Relaxed surfaces of Ru4AlGe3 (R3)

Miller indices refer to the conventional cell with roughly a = 6.8 Å, c = 8.3 Å. A slab's termination, or an adsorbate's site, needn't be the most stable one. Unless it was free, the lattice is the bulk crystal's, which may come from another functional.

A (10-11) slab (2 Al, 6 Ge and 8 Ru atoms), relaxed in RPBE with the first 10 atoms held:
16
Lattice="4.894 0 0 -0.0354 4.8939 0 0 0 22.9068" pbc="T T F"
Ge 3.332 4.163 6.062
Ru 4.01 1.707 6.165
Ge 1.544 1.741 6.82
Ru 0.721 4.259 7.084
Ru 3.056 3.116 8.383
Al 4.102 0.786 8.523
Ge 0.722 3.234 9.374
Ru 1.765 0.654 9.553
Ru 4.218 1.833 10.854
Ge 3.209 4.16 10.965
Ge 1.613 1.709 11.891
Ru 0.599 4.255 11.962
Ru 3.087 3.177 13.261
Al 3.995 0.789 13.497
Ru 1.545 0.776 14.211
Ge 0.722 3.223 14.303

A (10-11) slab (2 Al, 6 Ge and 8 Ru atoms), relaxed in RPBE with the first 10 atoms held:
16
Lattice="4.894 0 0 -0.0354 4.8939 0 0 0 22.9068" pbc="T T F"
Ge 0.72 3.214 6.102
Ru 1.546 0.771 6.183
Al 3.993 0.792 6.895
Ru 3.072 3.172 7.151
Ru 0.592 4.271 8.424
Ge 1.63 1.662 8.528
Ge 3.209 4.16 9.442
Ru 4.218 1.833 9.553
Ru 1.765 0.654 10.854
Ge 0.722 3.234 11.032
Al 4.102 0.74 11.884
Ru 3.055 3.112 11.961
Ru 0.74 4.253 13.325
Ge 1.545 1.745 13.569
Ru 4.005 1.7 14.212
Ge 3.328 4.151 14.305

A (10-11) slab with N added as an adsorbate (4 Al, 12 Ge, 1 N and 16 Ru atoms), relaxed in RPBE with the first 20 atoms held:
33
Lattice="4.8586 4.8939 0 -4.9294 4.8939 0 0 0 22.9068" pbc="T T F"
Ge -1.562 4.163 6.062
Ge 3.332 4.163 6.062
Ru -0.884 1.707 6.165
Ru -0.92 6.601 6.165
Ge 1.544 1.741 6.82
Ge 1.508 6.635 6.82
Ru -4.173 4.259 7.084
Ru 0.721 4.259 7.084
Ru -1.838 3.116 8.383
Ru 3.056 3.116 8.383
Al -0.792 0.786 8.523
Al -0.827 5.68 8.523
Ge 0.722 3.234 9.374
Ge 0.686 8.128 9.374
Ru -3.165 5.548 9.553
Ru 1.729 5.548 9.553
Ru -0.676 1.833 10.854
Ru -0.712 6.727 10.854
Ge -1.685 4.16 10.965
Ge 3.209 4.16 10.965
Ge 1.638 1.715 11.898
Ge 1.596 6.593 11.851
Ru 0.575 9.137 11.923
Ru 0.566 4.316 12.003
Ru -1.822 3.121 13.266
Ru 3.09 3.233 13.277
Al -0.873 5.74 13.525
Al 4.05 5.68 13.503
Ge 0.674 3.082 14.232
Ru -3.294 5.614 14.217
Ge 0.631 8.135 14.252
Ru 1.667 5.525 14.553
N 1.66 5.614 16.179

A (10-11) slab with N added as an adsorbate (4 Al, 12 Ge, 1 N and 16 Ru atoms), relaxed in RPBE with the first 20 atoms held:
33
Lattice="4.8586 4.8939 0 -4.9294 4.8939 0 0 0 22.9068" pbc="T T F"
Ge -1.562 4.163 6.062
Ge 3.332 4.163 6.062
Ru -0.884 1.707 6.165
Ru -0.92 6.601 6.165
Ge 1.544 1.741 6.82
Ge 1.508 6.635 6.82
Ru -4.173 4.259 7.084
Ru 0.721 4.259 7.084
Ru -1.838 3.116 8.383
Ru 3.056 3.116 8.383
Al -0.792 0.786 8.523
Al -0.827 5.68 8.523
Ge 0.722 3.234 9.374
Ge 0.686 8.128 9.374
Ru -3.165 5.548 9.553
Ru 1.729 5.548 9.553
Ru -0.676 1.833 10.854
Ru -0.712 6.727 10.854
Ge -1.685 4.16 10.965
Ge 3.209 4.16 10.965
Ge 1.621 1.704 11.853
Ge 1.594 6.602 11.877
Ru 0.64 4.217 11.959
Ru 0.559 9.139 11.975
Ru -1.813 3.212 13.288
Al -0.829 0.832 13.436
Ru 3.096 3.156 13.364
Al -0.793 5.732 13.381
Ru -3.203 5.642 14.218
Ru 1.59 5.706 14.216
Ge 0.689 8.098 14.325
Ge 0.401 3.484 14.455
N 2.061 2.424 14.916

A (10-11) slab with N added as an adsorbate (4 Al, 12 Ge, 1 N and 16 Ru atoms), relaxed in RPBE with the first 20 atoms held:
33
Lattice="4.8586 4.8939 0 -4.9294 4.8939 0 0 0 22.9068" pbc="T T F"
Ge -1.562 4.163 6.062
Ge 3.332 4.163 6.062
Ru -0.884 1.707 6.165
Ru -0.92 6.601 6.165
Ge 1.544 1.741 6.82
Ge 1.508 6.635 6.82
Ru -4.173 4.259 7.084
Ru 0.721 4.259 7.084
Ru -1.838 3.116 8.383
Ru 3.056 3.116 8.383
Al -0.792 0.786 8.523
Al -0.827 5.68 8.523
Ge 0.722 3.234 9.374
Ge 0.686 8.128 9.374
Ru -3.165 5.548 9.553
Ru 1.729 5.548 9.553
Ru -0.676 1.833 10.854
Ru -0.712 6.727 10.854
Ge -1.685 4.16 10.965
Ge 3.209 4.16 10.965
Ge 1.611 6.639 11.784
Ge 1.609 1.69 11.899
Ru 0.562 9.125 11.928
Ru 0.585 4.32 12.088
Ru 3.047 3.206 13.243
Ru -1.848 3.134 13.283
Al -0.964 5.747 13.479
Al 4.001 5.671 13.456
Ru -3.355 5.562 14.24
Ge 0.591 8.059 14.25
Ge 0.579 2.992 14.326
Ru 1.536 5.599 14.314
N 1.067 4.578 15.616

A (10-11) slab (4 Al, 12 Ge and 16 Ru atoms), relaxed in RPBE with the first 20 atoms held:
32
Lattice="4.8586 4.8939 0 -4.9294 4.8939 0 0 0 22.9068" pbc="T T F"
Ge -1.562 4.163 6.062
Ge 3.332 4.163 6.062
Ru -0.884 1.707 6.165
Ru -0.92 6.601 6.165
Ge 1.544 1.741 6.82
Ge 1.508 6.635 6.82
Ru -4.173 4.259 7.084
Ru 0.721 4.259 7.084
Ru -1.838 3.116 8.383
Ru 3.056 3.116 8.383
Al -0.792 0.786 8.523
Al -0.827 5.68 8.523
Ge 0.722 3.234 9.374
Ge 0.686 8.128 9.374
Ru -3.165 5.548 9.553
Ru 1.729 5.548 9.553
Ru -0.676 1.833 10.854
Ru -0.712 6.727 10.854
Ge -1.685 4.16 10.965
Ge 3.209 4.16 10.965
Ge 1.613 1.705 11.892
Ge 1.576 6.6 11.893
Ru 0.597 4.252 11.96
Ru 0.563 9.147 11.966
Ru -1.807 3.175 13.257
Ru 3.086 3.177 13.259
Al -0.932 5.686 13.493
Al 3.962 5.683 13.503
Ru -3.381 5.668 14.214
Ru 1.51 5.663 14.213
Ge 0.717 3.218 14.303
Ge 0.694 8.113 14.307

A (11-23) slab (4 Al, 12 Ge and 16 Ru atoms), relaxed in RPBE with the first 16 atoms held:
32
Lattice="4.894 0 0 0.0354 10.9116 0 0 0 21.6658" pbc="T T F"
Ge 1.682 1.08 5.953
Ru 0.623 6.46 6.123
Ge 3.16 7.417 6.171
Al 0.647 9.058 6.232
Ru 1.763 3.574 6.334
Ge 4.18 4.332 6.377
Ru 4.164 1.822 6.537
Ru 3.045 10.007 6.678
Ge 1.615 5.378 8.155
Ru 0.641 10.681 8.213
Ru 1.803 7.898 8.272
Al 0.757 2.516 8.439
Ge 3.193 0.765 8.513
Ru 4.231 6.242 8.704
Ru 3.094 3.499 8.775
Ge 4.137 8.735 8.816
Ru 1.787 1.359 10.43
Ru 0.696 4.135 10.447
Ge 1.643 9.754 10.373
Al 0.773 6.935 10.613
Ge 3.218 5.155 10.711
Ru 4.216 10.607 10.842
Ge 4.127 2.213 10.98
Ru 3.137 7.888 10.991
Ru 0.635 8.59 12.523
Ru 1.785 5.801 12.609
Al 0.782 0.34 12.799
Ru 4.224 4.055 12.814
Ge 1.732 3.286 12.921
Ru 3.125 1.216 13.027
Ge 3.157 9.563 12.967
Ge 4.242 6.552 13.183

A (11-23) slab (4 Al, 12 Ge and 16 Ru atoms), relaxed in RPBE with the first 16 atoms held:
32
Lattice="4.894 0 0 0.0354 10.9116 0 0 0 21.6658" pbc="T T F"
Ge 4.257 6.537 5.976
Ru 3.137 1.197 6.099
Ge 1.736 3.261 6.245
Ge 3.165 9.532 6.202
Al 0.81 0.318 6.32
Ru 4.229 4.037 6.343
Ru 1.806 5.771 6.551
Ru 0.649 8.562 6.64
Ge 4.137 2.198 8.155
Ru 3.129 7.873 8.196
Ru 4.267 10.616 8.267
Ge 3.229 5.14 8.458
Al 0.792 6.89 8.532
Ru 1.803 1.361 8.699
Ru 0.641 4.144 8.758
Ge 1.65 9.752 8.816
Ru 3.133 3.502 10.42
Ru 4.218 6.243 10.443
Ge 4.111 8.727 10.372
Ge 3.186 0.742 10.617
Al 0.746 2.511 10.737
Ru 1.756 7.906 10.855
Ge 1.62 5.377 11.001
Ru 0.643 10.667 10.954
Ru 3.036 9.998 12.473
Ru 4.144 1.798 12.617
Ru 1.762 3.566 12.835
Ge 4.18 4.314 12.805
Al 0.642 9.045 12.934
Ru 0.612 6.451 13.023
Ge 3.136 7.405 12.966
Ge 1.666 1.071 13.199

A (11-23) slab with N added as an adsorbate (8 Al, 24 Ge, 1 N and 32 Ru atoms), relaxed in RPBE with the first 32 atoms held:
65
Lattice="9.788 0 0 0.0354 10.9116 0 0 0 21.6658" pbc="T T F"
Ge 4.257 6.537 5.976
Ge 9.151 6.537 5.976
Ru 3.137 1.197 6.099
Ru 8.031 1.197 6.099
Ge 1.736 3.261 6.245
Ge 6.63 3.261 6.245
Ge 3.165 9.532 6.202
Ge 8.059 9.532 6.202
Al 0.81 0.318 6.32
Al 5.704 0.318 6.32
Ru 4.229 4.037 6.343
Ru 9.123 4.037 6.343
Ru 1.806 5.771 6.551
Ru 6.7 5.771 6.551
Ru 0.649 8.562 6.64
Ru 5.543 8.562 6.64
Ge 4.137 2.198 8.155
Ge 9.031 2.198 8.155
Ru 3.129 7.873 8.196
Ru 8.023 7.873 8.196
Ru 4.267 10.616 8.267
Ru 9.161 10.616 8.267
Ge 3.229 5.14 8.458
Ge 8.123 5.14 8.458
Al 0.792 6.89 8.532
Al 5.686 6.89 8.532
Ru 1.803 1.361 8.699
Ru 6.697 1.361 8.699
Ru 0.641 4.144 8.758
Ru 5.535 4.144 8.758
Ge 1.65 9.752 8.816
Ge 6.544 9.752 8.816
Ru 3.126 3.491 10.365
Ru 9.117 6.257 10.442
Ge 4.125 8.718 10.378
Ge 9.013 8.748 10.363
Ru 7.997 3.531 10.458
Ru 4.218 6.229 10.465
Ge 3.201 0.762 10.616
Ge 8.063 0.77 10.636
Al 0.74 2.513 10.749
Al 5.668 2.53 10.74
Ge 6.538 5.422 10.949
Ru 1.766 7.921 10.855
Ru 6.672 7.918 10.882
Ge 1.624 5.374 10.991
Ru 0.635 10.686 10.958
Ru 5.543 10.66 10.958
Ru 3.065 10.026 12.469
Ru 7.927 10.029 12.502
Ru 4.21 1.823 12.605
Ru 9.011 1.804 12.638
Ge 4.028 4.334 12.629
Ge 9.115 4.328 12.737
Ru 1.728 3.54 12.856
Al 5.534 9.023 12.943
Al 0.684 9.085 12.939
Ru 0.637 6.475 13.006
Ge 3.115 7.439 13.004
Ge 8.137 7.492 12.954
Ru 6.669 3.655 13.078
Ru 5.527 6.319 13.088
Ge 1.678 1.075 13.204
Ge 6.57 1.065 13.296
N 6.343 5.04 14.162

A (11-23) slab with N added as an adsorbate (8 Al, 24 Ge, 1 N and 32 Ru atoms), relaxed in RPBE with the first 32 atoms held:
65
Lattice="9.788 0 0 0.0354 10.9116 0 0 0 21.6658" pbc="T T F"
Ge 1.682 1.08 5.953
Ge 6.576 1.08 5.953
Ru 0.623 6.46 6.123
Ru 5.517 6.46 6.123
Ge 3.16 7.417 6.171
Ge 8.054 7.417 6.171
Al 0.647 9.058 6.232
Al 5.541 9.058 6.232
Ru 1.763 3.574 6.334
Ru 6.657 3.574 6.334
Ge 4.18 4.332 6.377
Ge 9.073 4.332 6.377
Ru 4.164 1.822 6.537
Ru 9.058 1.822 6.537
Ru 3.045 10.007 6.678
Ru 7.939 10.007 6.678
Ge 1.615 5.378 8.155
Ge 6.509 5.378 8.155
Ru 0.641 10.681 8.213
Ru 5.535 10.681 8.213
Ru 1.803 7.898 8.272
Ru 6.697 7.898 8.272
Al 0.757 2.516 8.439
Al 5.651 2.516 8.439
Ge 3.193 0.765 8.513
Ge 8.087 0.765 8.513
Ru 4.231 6.242 8.704
Ru 9.125 6.242 8.704
Ru 3.094 3.499 8.775
Ru 7.988 3.499 8.775
Ge 4.137 8.735 8.816
Ge 9.031 8.735 8.816
Ru 6.682 1.343 10.433
Ru 0.683 4.139 10.385
Ge 6.546 9.731 10.368
Ge 1.662 9.756 10.377
Ru 1.79 1.37 10.467
Ru 5.555 4.11 10.492
Al 0.793 6.911 10.613
Al 5.667 6.916 10.619
Ge 3.27 5.134 10.715
Ge 8.11 5.149 10.726
Ru 9.125 10.58 10.843
Ge 4.156 2.171 10.935
Ru 4.238 10.585 10.876
Ge 9.018 2.212 10.962
Ru 3.143 7.884 10.989
Ru 8.041 7.872 11.002
Ru 5.527 8.55 12.544
Ru 0.67 8.561 12.525
Ge 1.576 3.196 12.635
Ru 1.841 5.734 12.581
Ru 6.651 5.798 12.622
Al 0.781 0.283 12.831
Al 5.738 0.27 12.813
Ru 9.097 4.084 12.838
Ge 6.694 3.261 12.85
Ru 8.058 1.187 13.001
Ge 3.171 9.543 12.999
Ge 8.082 9.533 12.983
Ru 3.181 1.301 13.085
Ru 4.284 3.942 13.093
Ge 4.247 6.541 13.241
Ge 9.164 6.539 13.187
N 3.951 2.577 14.199
